Relaxed point defects in S3WB (R3m)

Each is one defect in a periodic cell, named by the atoms that it adds and removes. Nearby atoms may have rearranged, and its site needn't be the most stable one. Unless it was free, the lattice is the bulk crystal's, which may come from another functional.

W in place of one S atom (B24S71W25, charge +1, atomic moments summing to 0.9 μB), loosely relaxed in r2SCAN+rVV10:
120
Lattice="9.3862 5.4191 0 9.3862 -5.4191 0 4.6931 -0.9032 -19.2808" pbc="T T T"
S 14.082 -6.281 -19.134
S 9.388 -3.569 -19.112
S 12.512 -3.574 -19.127
S 15.646 -3.565 -19.133
S 18.775 -3.56 -19.134
S 7.819 -0.855 -19.142
S 10.958 -0.855 -19.142
S 14.081 -0.862 -19.134
S 17.211 -0.846 -19.121
S 20.339 -0.846 -19.121
S 15.652 1.844 -19.128
S 12.517 1.854 -19.134
W 14.083 -4.473 -17.556
W 6.261 -1.764 -17.556
W 12.516 -1.763 -17.555
W 15.645 -1.76 -17.553
W 9.388 -1.742 -17.571
W 14.079 0.946 -17.556
W 7.825 0.951 -17.558
W 10.952 0.952 -17.558
W 12.518 3.659 -17.553
W 10.955 -4.463 -17.531
W 18.775 -1.755 -17.549
W 17.207 0.956 -17.531
S 12.532 -3.568 -15.975
S 15.648 -3.57 -15.983
S 4.699 -0.862 -15.98
S 7.828 -0.859 -15.98
S 10.948 -0.859 -15.98
S 14.078 -0.862 -15.979
S 17.207 -0.862 -15.972
S 20.342 -0.862 -15.972
S 12.515 1.85 -15.983
S 9.388 1.853 -15.983
S 15.63 1.852 -15.976
S 9.388 -3.509 -15.942
W 9.384 -2.5 -13.38
S 10.868 -4.495 -13.017
S 14.078 -4.54 -12.978
S 6.315 -1.83 -12.953
S 12.456 -1.829 -12.952
S 15.638 -1.831 -12.976
S 18.771 -1.844 -12.976
S 7.84 0.817 -12.992
S 10.93 0.817 -12.991
S 14.078 0.88 -12.977
S 17.284 0.923 -13.018
S 12.517 3.587 -12.976
W 12.507 -5.429 -11.407
W 17.213 -2.758 -11.42
W 14.065 -2.74 -11.404
W 9.383 -0.156 -11.443
W 6.261 -0.023 -11.403
W 12.509 -0.022 -11.402
W 15.649 -0.008 -11.405
W 18.77 -0.044 -11.373
W 10.941 2.661 -11.419
W 14.091 2.681 -11.403
W 7.832 -2.753 -11.312
W 10.937 -2.752 -11.314
S 7.849 0.84 -9.854
S 10.92 0.839 -9.854
S 10.951 -4.583 -9.783
S 14.071 -4.542 -9.829
S 9.385 -1.86 -9.754
S 6.226 -1.806 -9.786
S 12.543 -1.806 -9.787
S 15.645 -1.839 -9.846
S 17.205 0.836 -9.782
S 14.084 0.878 -9.828
S 9.385 3.546 -9.832
S 12.509 3.581 -9.846
S 7.822 -2.701 -6.51
S 10.952 -2.701 -6.51
S 14.08 -2.702 -6.511
S 3.13 0.008 -6.51
S 6.258 0.009 -6.511
S 9.387 0.009 -6.51
S 12.515 0.009 -6.511
S 15.643 0.008 -6.51
S 18.773 0.008 -6.509
S 7.822 2.718 -6.512
S 10.951 2.717 -6.512
S 14.079 2.717 -6.511
B 10.952 -4.511 -5.691
B 6.258 -1.8 -5.692
B 9.387 -1.801 -5.692
B 12.517 -1.8 -5.692
B 15.645 -1.802 -5.692
B 4.695 0.909 -5.691
B 7.823 0.909 -5.691
B 10.951 0.909 -5.691
B 14.079 0.909 -5.691
B 17.208 0.908 -5.691
B 9.387 3.617 -5.692
B 12.516 3.618 -5.692
B 10.951 -4.509 -3.993
B 6.257 -1.8 -3.994
B 9.387 -1.8 -3.994
B 12.515 -1.799 -3.994
B 15.644 -1.8 -3.994
B 4.693 0.91 -3.993
B 7.822 0.91 -3.993
B 10.951 0.91 -3.993
B 14.079 0.91 -3.993
B 17.208 0.91 -3.993
B 9.386 3.619 -3.994
B 12.515 3.619 -3.993
S 9.387 -3.609 -3.175
S 12.516 -3.609 -3.175
S 4.694 -0.9 -3.174
S 7.823 -0.9 -3.175
S 10.952 -0.9 -3.175
S 14.08 -0.899 -3.175
S 17.208 -0.9 -3.175
S 6.258 1.81 -3.174
S 9.387 1.81 -3.174
S 12.516 1.81 -3.174
S 15.644 1.81 -3.175
S 10.951 4.519 -3.175

W in place of one S atom (B24S71W25, charge -1, atomic moments summing to 2.5 μB), loosely relaxed in r2SCAN+rVV10:
120
Lattice="9.3862 5.4191 0 9.3862 -5.4191 0 4.6931 -0.9032 -19.2808" pbc="T T T"
W 10.943 -4.514 -17.716
W 14.075 -4.521 -17.71
W 6.257 -1.811 -17.715
W 9.38 -1.807 -17.688
W 12.503 -1.811 -17.716
W 15.637 -1.81 -17.711
W 18.766 -1.805 -17.71
W 7.819 0.899 -17.715
W 10.943 0.899 -17.716
W 14.072 0.899 -17.711
W 17.203 0.905 -17.715
W 12.51 3.609 -17.711
S 9.38 -3.624 -16.127
S 12.509 -3.616 -16.135
S 15.64 -3.616 -16.133
S 4.689 -0.909 -16.133
S 7.808 -0.901 -16.126
S 10.953 -0.901 -16.126
S 14.07 -0.91 -16.134
S 17.199 -0.902 -16.133
S 20.333 -0.902 -16.134
S 9.38 1.804 -16.134
S 12.506 1.803 -16.133
S 15.637 1.803 -16.134
S 10.95 -4.519 -12.9
S 14.078 -4.52 -12.901
S 6.257 -1.811 -12.901
S 9.385 -1.81 -12.901
S 12.514 -1.811 -12.9
S 15.643 -1.811 -12.9
S 18.772 -1.811 -12.9
S 7.821 0.898 -12.9
S 10.95 0.898 -12.9
S 14.079 0.898 -12.901
S 17.208 0.899 -12.901
S 12.514 3.608 -12.901
W 12.514 -5.424 -11.324
W 7.822 -2.714 -11.324
W 10.95 -2.713 -11.323
W 14.079 -2.714 -11.324
W 17.207 -2.714 -11.323
W 6.256 -0.005 -11.324
W 9.385 -0.005 -11.323
W 12.515 -0.005 -11.324
W 15.643 -0.005 -11.323
W 18.772 -0.004 -11.324
W 10.95 2.705 -11.324
W 14.079 2.705 -11.324
S 10.951 -4.52 -9.745
S 14.079 -4.521 -9.745
S 6.257 -1.811 -9.745
S 9.385 -1.811 -9.745
S 12.515 -1.811 -9.745
S 15.643 -1.811 -9.745
S 18.773 -1.811 -9.745
S 7.82 0.898 -9.745
S 10.951 0.898 -9.745
S 14.079 0.899 -9.745
S 17.208 0.9 -9.745
S 12.515 3.609 -9.745
S 7.822 -2.696 -6.411
S 10.961 -2.703 -6.429
S 14.083 -2.701 -6.41
S 3.145 0.004 -6.375
S 6.249 0.004 -6.375
S 9.382 0.009 -6.43
S 12.521 0.019 -6.429
S 15.647 0.019 -6.43
S 18.785 0.009 -6.43
S 7.82 2.716 -6.429
S 10.958 2.722 -6.411
S 14.083 2.736 -6.375
B 10.961 -4.51 -5.595
B 9.394 -1.803 -5.611
B 12.522 -1.792 -5.61
B 15.646 -1.792 -5.61
B 7.821 0.908 -5.595
B 10.948 0.91 -5.61
B 14.084 0.919 -5.596
B 17.22 0.91 -5.611
B 9.389 3.615 -5.611
B 6.251 -1.79 -5.527
B 4.697 0.897 -5.527
B 12.531 3.629 -5.526
B 10.954 -4.504 -3.899
B 9.41 -1.792 -3.915
B 12.505 -1.782 -3.915
B 15.662 -1.781 -3.915
B 7.826 0.915 -3.899
B 10.946 0.892 -3.915
B 14.083 0.914 -3.901
B 17.221 0.893 -3.915
B 9.371 3.627 -3.915
B 6.272 -1.801 -3.822
B 4.697 0.912 -3.82
B 12.511 3.619 -3.822
S 9.39 -3.605 -3.109
S 12.502 -3.566 -3.102
S 7.867 -0.903 -3.102
S 10.95 -0.897 -3.109
S 14.084 -0.897 -3.108
S 17.218 -0.896 -3.11
S 9.391 1.813 -3.109
S 12.492 1.779 -3.104
S 15.677 1.78 -3.104
S 6.278 1.853 -3.102
S 10.914 4.517 -3.101
W 4.701 -0.904 -2.566
S 4.687 -2.682 -0.026
S 7.82 -2.715 -0.011
S 10.945 -2.715 -0.008
S 14.074 -2.707 -0.009
S 3.147 -0.016 -0.025
S 6.227 -0.017 -0.027
S 9.379 -0.003 -0.008
S 12.51 -0.002 -0.007
S 15.638 -0.002 -0.007
S 7.817 2.705 -0.009
S 10.942 2.704 -0.011
S 9.384 5.416 -0.008

B in place of one W atom (B25S72W23, charge +1), loosely relaxed in r2SCAN+rVV10:
120
Lattice="9.3862 5.4191 0 9.3862 -5.4191 0 4.6931 -0.9032 -19.2808" pbc="T T T"
S 12.513 -3.623 -19.214
S 15.643 -3.623 -19.214
S 7.82 -0.915 -19.213
S 10.95 -0.915 -19.212
S 14.077 -0.915 -19.21
S 17.206 -0.915 -19.212
S 20.335 -0.914 -19.213
S 9.383 1.795 -19.212
S 12.513 1.795 -19.212
S 15.641 1.794 -19.212
S 18.771 1.794 -19.213
S 14.078 4.504 -19.215
W 10.951 -4.526 -17.635
W 14.078 -4.527 -17.64
W 6.254 -1.818 -17.636
W 9.384 -1.819 -17.636
W 12.512 -1.819 -17.632
W 15.642 -1.82 -17.632
W 18.77 -1.818 -17.635
W 7.818 0.89 -17.635
W 10.947 0.891 -17.635
W 14.076 0.89 -17.634
W 17.206 0.891 -17.635
W 12.513 3.602 -17.636
S 9.386 -3.624 -16.06
S 12.519 -3.626 -16.056
S 15.636 -3.626 -16.055
S 4.691 -0.908 -16.058
S 7.817 -0.914 -16.061
S 10.947 -0.913 -16.059
S 14.076 -0.914 -16.057
S 17.205 -0.913 -16.059
S 20.335 -0.913 -16.061
S 9.379 1.795 -16.06
S 12.51 1.798 -16.059
S 15.641 1.797 -16.06
S 9.332 -1.787 -12.971
S 12.429 -1.764 -12.979
S 15.719 -1.765 -12.979
S 18.816 -1.783 -12.97
S 10.915 0.944 -12.981
S 14.074 0.928 -12.985
S 17.233 0.946 -12.98
S 11.018 -4.504 -12.936
S 6.211 -1.725 -12.919
S 7.74 0.915 -12.93
S 12.55 3.695 -12.92
S 14.075 -3.719 -12.108
W 12.472 -0.001 -11.454
W 15.677 0.001 -11.453
W 7.794 -2.694 -11.371
W 10.896 -2.693 -11.41
W 17.258 -2.687 -11.406
W 9.36 0.012 -11.393
W 18.79 0.021 -11.39
W 10.968 2.722 -11.371
W 14.076 2.73 -11.357
W 12.514 -5.431 -11.271
W 6.254 -0.012 -11.265
B 14.076 -2.918 -10.379
S 12.547 -1.869 -9.853
S 15.603 -1.873 -9.851
S 14.072 0.843 -9.868
S 10.935 -4.492 -9.783
S 9.37 -1.789 -9.802
S 18.784 -1.786 -9.798
S 7.834 0.923 -9.784
S 10.956 0.878 -9.823
S 17.193 0.882 -9.819
S 6.256 -1.844 -9.733
S 12.504 3.578 -9.735
S 4.689 0.812 -9.499
S 7.826 -2.714 -6.486
S 10.954 -2.713 -6.487
S 14.083 -2.712 -6.483
S 3.128 -0.005 -6.475
S 6.266 -0.005 -6.477
S 9.391 -0.002 -6.486
S 12.519 -0.002 -6.489
S 15.648 -0.003 -6.489
S 18.776 -0.003 -6.486
S 7.827 2.706 -6.487
S 10.954 2.706 -6.486
S 14.083 2.705 -6.485
B 10.952 -4.52 -5.668
B 6.263 -1.814 -5.669
B 9.391 -1.812 -5.672
B 12.518 -1.81 -5.673
B 15.65 -1.811 -5.673
B 4.698 0.898 -5.671
B 7.83 0.899 -5.668
B 10.956 0.897 -5.672
B 14.084 0.896 -5.672
B 17.211 0.897 -5.672
B 9.391 3.607 -5.672
B 12.519 3.605 -5.669
B 10.953 -4.52 -3.969
B 6.262 -1.813 -3.97
B 9.39 -1.811 -3.972
B 12.519 -1.811 -3.973
B 15.649 -1.812 -3.973
B 4.698 0.898 -3.971
B 7.827 0.899 -3.969
B 10.955 0.898 -3.972
B 14.084 0.897 -3.972
B 17.212 0.897 -3.972
B 9.391 3.607 -3.972
B 12.519 3.605 -3.969
S 9.389 -3.62 -3.158
S 12.519 -3.62 -3.159
S 4.698 -0.911 -3.159
S 7.827 -0.911 -3.158
S 10.955 -0.911 -3.159
S 14.084 -0.912 -3.16
S 17.213 -0.911 -3.16
S 6.262 1.799 -3.159
S 9.393 1.8 -3.158
S 12.52 1.797 -3.159
S 15.648 1.797 -3.158
S 10.955 4.508 -3.159

B in place of one W atom (B25S72W23, charge -1), loosely relaxed in r2SCAN+rVV10:
120
Lattice="9.3862 5.4191 0 9.3862 -5.4191 0 4.6931 -0.9032 -19.2808" pbc="T T T"
S 15.613 -3.585 -19.266
S 7.73 -0.906 -19.253
S 11.037 -0.905 -19.251
S 14.122 -0.906 -19.251
S 23.417 -0.908 -19.255
S 9.383 1.803 -19.277
S 12.54 1.835 -19.267
S 12.465 -3.627 -19.232
S 17.243 -0.816 -19.195
S 20.298 -0.817 -19.192
S 15.685 1.793 -19.235
S 9.384 -2.852 -18.436
W 10.99 0.872 -17.752
W 14.073 -4.526 -17.67
W 12.586 -1.852 -17.679
W 6.176 -1.849 -17.679
W 15.663 -1.799 -17.657
W 18.769 -1.807 -17.655
W 7.777 0.866 -17.748
W 14.083 0.898 -17.67
W 12.491 3.616 -17.655
W 17.169 0.946 -17.552
W 10.982 -4.476 -17.55
B 9.383 -2.013 -16.708
S 7.855 -0.993 -16.157
S 10.908 -0.991 -16.159
S 9.382 1.716 -16.176
S 15.667 -3.652 -16.114
S 4.675 -0.909 -16.075
S 14.089 -0.908 -16.076
S 12.482 1.766 -16.111
S 12.565 -3.616 -16.049
S 17.21 -0.937 -16.048
S 20.328 -0.939 -16.048
S 15.585 1.804 -16.048
S 9.382 -3.684 -15.803
S 10.962 -4.528 -12.926
S 14.087 -4.526 -12.933
S 6.263 -1.814 -12.934
S 9.39 -1.811 -12.93
S 12.517 -1.815 -12.934
S 15.645 -1.817 -12.933
S 18.777 -1.819 -12.934
S 7.828 0.894 -12.937
S 10.953 0.894 -12.936
S 14.08 0.893 -12.933
S 17.203 0.89 -12.925
S 12.521 3.602 -12.933
W 12.524 -5.431 -11.352
W 7.827 -2.721 -11.355
W 10.955 -2.72 -11.355
W 14.082 -2.722 -11.355
W 17.211 -2.722 -11.355
W 6.266 -0.012 -11.355
W 9.391 -0.01 -11.354
W 12.516 -0.012 -11.355
W 15.643 -0.014 -11.351
W 18.777 -0.011 -11.356
W 10.957 2.697 -11.356
W 14.086 2.698 -11.355
S 10.956 -4.525 -9.773
S 14.088 -4.525 -9.772
S 6.264 -1.815 -9.773
S 9.391 -1.815 -9.773
S 12.518 -1.815 -9.773
S 15.647 -1.817 -9.772
S 18.778 -1.815 -9.775
S 7.828 0.895 -9.772
S 10.955 0.895 -9.772
S 14.08 0.895 -9.772
S 17.212 0.894 -9.773
S 12.521 3.603 -9.773
S 7.823 -2.704 -6.485
S 10.951 -2.705 -6.485
S 14.08 -2.707 -6.484
S 3.129 0.006 -6.483
S 6.258 0.006 -6.483
S 9.388 0.006 -6.482
S 12.515 0.005 -6.486
S 15.645 0.005 -6.486
S 18.772 0.006 -6.482
S 7.822 2.714 -6.485
S 10.951 2.715 -6.485
S 14.08 2.716 -6.486
B 10.951 -4.513 -5.663
B 6.259 -1.803 -5.665
B 9.388 -1.804 -5.665
B 12.516 -1.804 -5.666
B 15.644 -1.804 -5.667
B 4.694 0.905 -5.66
B 7.823 0.906 -5.663
B 10.953 0.907 -5.663
B 14.08 0.906 -5.669
B 17.207 0.908 -5.663
B 9.386 3.615 -5.665
B 12.515 3.616 -5.665
B 10.95 -4.513 -3.967
B 6.257 -1.802 -3.971
B 9.387 -1.803 -3.97
B 12.516 -1.804 -3.971
B 15.643 -1.804 -3.972
B 4.694 0.905 -3.963
B 7.823 0.906 -3.967
B 10.953 0.908 -3.967
B 14.08 0.907 -3.975
B 17.206 0.908 -3.967
B 9.386 3.616 -3.97
B 12.516 3.617 -3.971
S 9.386 -3.612 -3.152
S 12.514 -3.611 -3.151
S 7.824 -0.904 -3.153
S 10.954 -0.901 -3.155
S 14.08 -0.901 -3.156
S 17.206 -0.902 -3.155
S 6.26 1.808 -3.151
S 9.388 1.808 -3.153
S 12.522 1.81 -3.153
S 15.638 1.81 -3.153
S 10.95 4.515 -3.153
S 4.694 -0.907 -3.149

B in place of one W atom (B25S72W23, charge -3), loosely relaxed in r2SCAN+rVV10:
120
Lattice="9.3862 5.4191 0 9.3862 -5.4191 0 4.6931 -0.9032 -19.2808" pbc="T T T"
S 12.516 -3.598 -19.151
S 15.645 -3.598 -19.151
S 4.695 -0.887 -19.163
S 7.82 -0.892 -19.153
S 10.954 -0.894 -19.152
S 17.207 -0.894 -19.153
S 20.341 -0.892 -19.153
S 9.389 -3.6 -19.15
S 14.079 -0.889 -19.147
S 9.385 1.819 -19.148
S 12.516 1.818 -19.147
S 15.644 1.818 -19.146
W 10.956 -4.506 -17.571
W 14.081 -4.506 -17.574
W 6.248 -1.787 -17.57
W 9.387 -1.793 -17.572
W 12.516 -1.795 -17.564
W 15.643 -1.794 -17.564
W 18.773 -1.792 -17.572
W 7.818 0.912 -17.571
W 10.947 0.907 -17.571
W 14.08 0.915 -17.567
W 17.213 0.907 -17.571
W 12.527 3.632 -17.57
S 9.391 -3.6 -15.993
S 12.519 -3.603 -15.984
S 15.641 -3.602 -15.984
S 4.694 -0.88 -15.974
S 7.817 -0.89 -15.989
S 10.949 -0.893 -15.985
S 14.079 -0.889 -15.982
S 17.21 -0.893 -15.985
S 20.342 -0.89 -15.99
S 9.382 1.82 -15.993
S 12.513 1.821 -15.99
S 15.647 1.82 -15.99
S 9.338 -1.797 -12.959
S 12.42 -1.779 -13.021
S 15.734 -1.776 -13.024
S 18.818 -1.796 -12.958
S 10.932 0.934 -12.969
S 14.075 0.937 -12.967
S 17.219 0.935 -12.968
S 10.996 -4.533 -12.923
S 6.218 -1.731 -12.902
S 7.771 0.887 -12.924
S 12.551 3.688 -12.902
S 14.078 -3.901 -12.258
W 7.802 -2.703 -11.353
W 10.884 -2.731 -11.409
W 17.272 -2.726 -11.411
W 9.387 -0.007 -11.374
W 12.508 0.003 -11.448
W 15.643 0.003 -11.446
W 18.767 -0.001 -11.373
W 10.969 2.714 -11.354
W 12.489 -5.42 -11.25
W 14.078 2.716 -11.339
W 6.282 -0.002 -11.249
B 14.081 -2.993 -10.534
S 12.602 -1.914 -9.942
S 15.556 -1.913 -9.941
S 10.897 -4.496 -9.766
S 9.39 -1.805 -9.784
S 18.769 -1.804 -9.785
S 7.873 0.926 -9.768
S 10.98 0.863 -9.806
S 14.075 0.856 -9.837
S 17.173 0.866 -9.807
S 6.265 -1.847 -9.726
S 12.505 3.574 -9.726
S 4.693 0.828 -9.529
S 7.823 -2.718 -6.535
S 10.951 -2.717 -6.537
S 14.079 -2.715 -6.533
S 3.124 -0.009 -6.53
S 6.262 -0.009 -6.529
S 9.387 -0.008 -6.536
S 12.515 -0.009 -6.539
S 15.643 -0.009 -6.539
S 18.771 -0.008 -6.536
S 7.821 2.702 -6.537
S 10.949 2.701 -6.535
S 14.079 2.701 -6.535
B 10.949 -4.525 -5.713
B 6.259 -1.818 -5.713
B 9.388 -1.817 -5.716
B 12.515 -1.816 -5.714
B 15.644 -1.816 -5.715
B 4.693 0.894 -5.716
B 7.824 0.894 -5.713
B 10.952 0.892 -5.716
B 14.079 0.892 -5.717
B 17.207 0.892 -5.716
B 9.385 3.602 -5.715
B 12.514 3.601 -5.714
B 10.949 -4.525 -4.019
B 6.258 -1.817 -4.019
B 9.386 -1.816 -4.022
B 12.514 -1.816 -4.02
B 15.644 -1.816 -4.021
B 4.693 0.894 -4.022
B 7.824 0.895 -4.019
B 10.951 0.893 -4.021
B 14.079 0.893 -4.022
B 17.207 0.893 -4.021
B 9.386 3.603 -4.021
B 12.515 3.602 -4.02
S 9.385 -3.624 -3.197
S 12.515 -3.625 -3.197
S 4.693 -0.915 -3.198
S 7.823 -0.915 -3.197
S 10.95 -0.915 -3.196
S 14.08 -0.915 -3.197
S 17.209 -0.915 -3.196
S 6.258 1.795 -3.197
S 9.388 1.795 -3.196
S 12.516 1.793 -3.196
S 15.643 1.793 -3.196
S 10.951 4.503 -3.197

B in place of one W atom (B25S72W23, charge -2, atomic moments summing to 0.8 μB), loosely relaxed in r2SCAN+rVV10:
120
Lattice="9.3862 5.4191 0 9.3862 -5.4191 0 4.6931 -0.9032 -19.2808" pbc="T T T"
S 15.615 -3.579 -19.252
S 18.77 -3.594 -19.26
S 7.721 -0.878 -19.278
S 11.045 -0.879 -19.278
S 12.537 1.842 -19.252
S 12.46 -3.631 -19.21
S 14.121 -0.9 -19.239
S 23.418 -0.897 -19.241
S 17.243 -0.82 -19.18
S 20.296 -0.82 -19.18
S 15.688 1.79 -19.211
S 9.382 -2.938 -18.494
W 14.075 -4.518 -17.654
W 6.184 -1.837 -17.678
W 12.579 -1.84 -17.677
W 7.795 0.891 -17.734
W 10.972 0.89 -17.734
W 14.077 0.899 -17.655
W 15.664 -1.797 -17.637
W 18.769 -1.8 -17.628
W 12.489 3.623 -17.637
W 10.971 -4.499 -17.525
W 17.175 0.922 -17.526
B 9.383 -2.057 -16.766
S 7.883 -1.003 -16.191
S 10.881 -1.003 -16.19
S 15.669 -3.652 -16.094
S 4.686 -0.903 -16.065
S 14.079 -0.905 -16.066
S 9.382 1.74 -16.141
S 12.482 1.77 -16.094
S 12.563 -3.603 -16.041
S 17.202 -0.94 -16.019
S 20.335 -0.941 -16.019
S 15.584 1.817 -16.042
S 9.381 -3.682 -15.797
S 14.086 -4.528 -12.95
S 6.264 -1.816 -12.951
S 12.515 -1.816 -12.951
S 7.827 0.89 -12.953
S 10.953 0.89 -12.953
S 10.962 -4.53 -12.943
S 9.39 -1.813 -12.947
S 15.644 -1.819 -12.949
S 18.776 -1.821 -12.949
S 14.08 0.891 -12.949
S 17.203 0.888 -12.943
S 12.522 3.601 -12.95
W 12.523 -5.433 -11.367
W 7.826 -2.724 -11.37
W 10.954 -2.722 -11.37
W 14.082 -2.722 -11.369
W 17.211 -2.725 -11.371
W 6.264 -0.014 -11.37
W 9.39 -0.014 -11.368
W 12.516 -0.015 -11.37
W 15.643 -0.016 -11.366
W 18.777 -0.012 -11.371
W 10.958 2.694 -11.371
W 14.085 2.696 -11.37
S 10.955 -4.527 -9.788
S 14.086 -4.526 -9.788
S 6.263 -1.817 -9.789
S 9.39 -1.818 -9.788
S 12.517 -1.818 -9.788
S 15.647 -1.819 -9.787
S 18.777 -1.817 -9.791
S 7.827 0.893 -9.788
S 10.954 0.893 -9.788
S 14.08 0.893 -9.787
S 17.212 0.891 -9.788
S 12.52 3.601 -9.788
S 7.823 -2.703 -6.481
S 10.952 -2.706 -6.481
S 14.081 -2.707 -6.48
S 3.13 0.007 -6.478
S 6.258 0.007 -6.478
S 9.388 0.007 -6.478
S 12.516 0.006 -6.484
S 15.646 0.006 -6.484
S 18.773 0.007 -6.478
S 7.823 2.714 -6.482
S 10.952 2.716 -6.482
S 14.081 2.717 -6.482
B 10.952 -4.513 -5.654
B 6.26 -1.802 -5.657
B 9.389 -1.804 -5.659
B 12.517 -1.804 -5.661
B 15.645 -1.804 -5.661
B 4.695 0.905 -5.651
B 7.823 0.906 -5.655
B 10.954 0.908 -5.658
B 14.081 0.907 -5.663
B 17.208 0.908 -5.657
B 9.387 3.616 -5.659
B 12.516 3.617 -5.658
B 10.952 -4.513 -3.958
B 6.258 -1.8 -3.963
B 9.387 -1.802 -3.965
B 12.516 -1.804 -3.966
B 15.645 -1.804 -3.967
B 4.694 0.906 -3.954
B 7.823 0.906 -3.959
B 10.954 0.909 -3.962
B 14.08 0.907 -3.969
B 17.207 0.909 -3.961
B 9.388 3.617 -3.965
B 12.517 3.619 -3.963
S 14.081 -0.9 -3.151
S 9.386 -3.611 -3.144
S 12.515 -3.609 -3.141
S 4.695 -0.906 -3.138
S 7.826 -0.904 -3.143
S 10.954 -0.901 -3.149
S 17.207 -0.901 -3.149
S 6.26 1.81 -3.141
S 9.389 1.808 -3.144
S 12.522 1.81 -3.146
S 15.639 1.81 -3.146
S 10.95 4.515 -3.144

S in place of one W atom (B24S73W23, charge -2), loosely relaxed in r2SCAN+rVV10:
120
Lattice="9.3862 5.4191 0 9.3862 -5.4191 0 4.6931 -0.9032 -19.2808" pbc="T T T"
S 14.061 -6.301 -19.214
S 12.49 -3.614 -19.174
S 15.624 -3.596 -19.188
S 7.77 -0.906 -19.203
S 11.002 -0.903 -19.207
S 14.092 -0.883 -19.212
S 17.209 -0.91 -19.181
S 20.329 -0.909 -19.181
S 9.383 1.797 -19.193
S 12.529 1.825 -19.189
S 15.662 1.805 -19.175
S 18.769 1.754 -19.222
W 10.931 -4.519 -17.607
W 14.064 -4.511 -17.608
W 6.188 -1.803 -17.608
W 12.578 -1.806 -17.606
W 15.636 -1.789 -17.609
W 18.769 -1.819 -17.61
S 9.393 -1.094 -17.609
W 7.769 0.915 -17.609
W 10.998 0.916 -17.609
W 14.088 0.909 -17.608
W 17.219 0.899 -17.608
W 12.517 3.631 -17.609
S 9.382 -3.662 -15.993
S 12.49 -3.614 -16.043
S 15.623 -3.596 -16.03
S 4.671 -0.882 -16.005
S 7.765 -0.901 -16.016
S 11.005 -0.899 -16.011
S 14.094 -0.883 -16.006
S 17.208 -0.911 -16.039
S 20.329 -0.911 -16.038
S 9.383 1.798 -16.028
S 12.529 1.826 -16.028
S 15.661 1.806 -16.044
S 17.21 0.899 -12.95
S 10.949 -4.519 -12.95
S 14.08 -4.518 -12.944
S 6.259 -1.809 -12.944
S 9.386 -1.811 -12.949
S 12.514 -1.809 -12.944
S 15.644 -1.809 -12.945
S 18.773 -1.811 -12.945
S 7.824 0.9 -12.943
S 10.949 0.9 -12.944
S 14.079 0.901 -12.945
S 12.515 3.61 -12.944
W 12.515 -5.423 -11.366
W 7.825 -2.717 -11.368
W 10.949 -2.716 -11.368
W 14.079 -2.713 -11.365
W 17.208 -2.714 -11.364
W 6.26 -0.006 -11.365
W 9.387 -0.009 -11.365
W 12.514 -0.007 -11.366
W 15.645 -0.006 -11.366
W 18.773 -0.003 -11.37
W 10.953 2.704 -11.364
W 14.08 2.704 -11.365
S 10.95 -4.519 -9.786
S 14.08 -4.519 -9.785
S 6.259 -1.811 -9.786
S 9.386 -1.812 -9.786
S 12.513 -1.811 -9.786
S 15.643 -1.809 -9.783
S 18.773 -1.808 -9.785
S 7.824 0.899 -9.784
S 10.95 0.899 -9.784
S 14.079 0.9 -9.785
S 17.21 0.9 -9.786
S 12.516 3.611 -9.783
S 7.822 -2.708 -6.479
S 10.952 -2.709 -6.48
S 14.081 -2.709 -6.481
S 3.13 -0.001 -6.478
S 6.258 0 -6.478
S 9.387 0.001 -6.481
S 12.518 0.001 -6.478
S 15.644 0.002 -6.478
S 18.774 0.001 -6.481
S 7.823 2.711 -6.48
S 10.953 2.711 -6.479
S 14.081 2.709 -6.476
B 10.952 -4.518 -5.658
B 6.258 -1.809 -5.653
B 9.387 -1.808 -5.659
B 12.517 -1.808 -5.659
B 15.644 -1.808 -5.659
B 4.695 0.901 -5.657
B 7.824 0.901 -5.658
B 10.952 0.902 -5.658
B 14.081 0.902 -5.651
B 17.21 0.902 -5.658
B 9.388 3.612 -5.659
B 12.518 3.61 -5.653
B 10.951 -4.517 -3.963
B 6.257 -1.81 -3.958
B 9.388 -1.807 -3.964
B 12.517 -1.808 -3.964
B 15.644 -1.808 -3.964
B 4.694 0.899 -3.963
B 7.824 0.902 -3.963
B 10.954 0.904 -3.964
B 14.08 0.904 -3.954
B 17.207 0.904 -3.964
B 9.387 3.612 -3.964
B 12.518 3.609 -3.958
S 9.388 -3.615 -3.147
S 12.516 -3.617 -3.146
S 4.695 -0.907 -3.139
S 7.824 -0.907 -3.145
S 10.953 -0.907 -3.148
S 14.081 -0.909 -3.142
S 17.209 -0.907 -3.148
S 6.259 1.802 -3.146
S 9.388 1.804 -3.147
S 12.514 1.802 -3.136
S 15.648 1.802 -3.136
S 10.952 4.512 -3.144
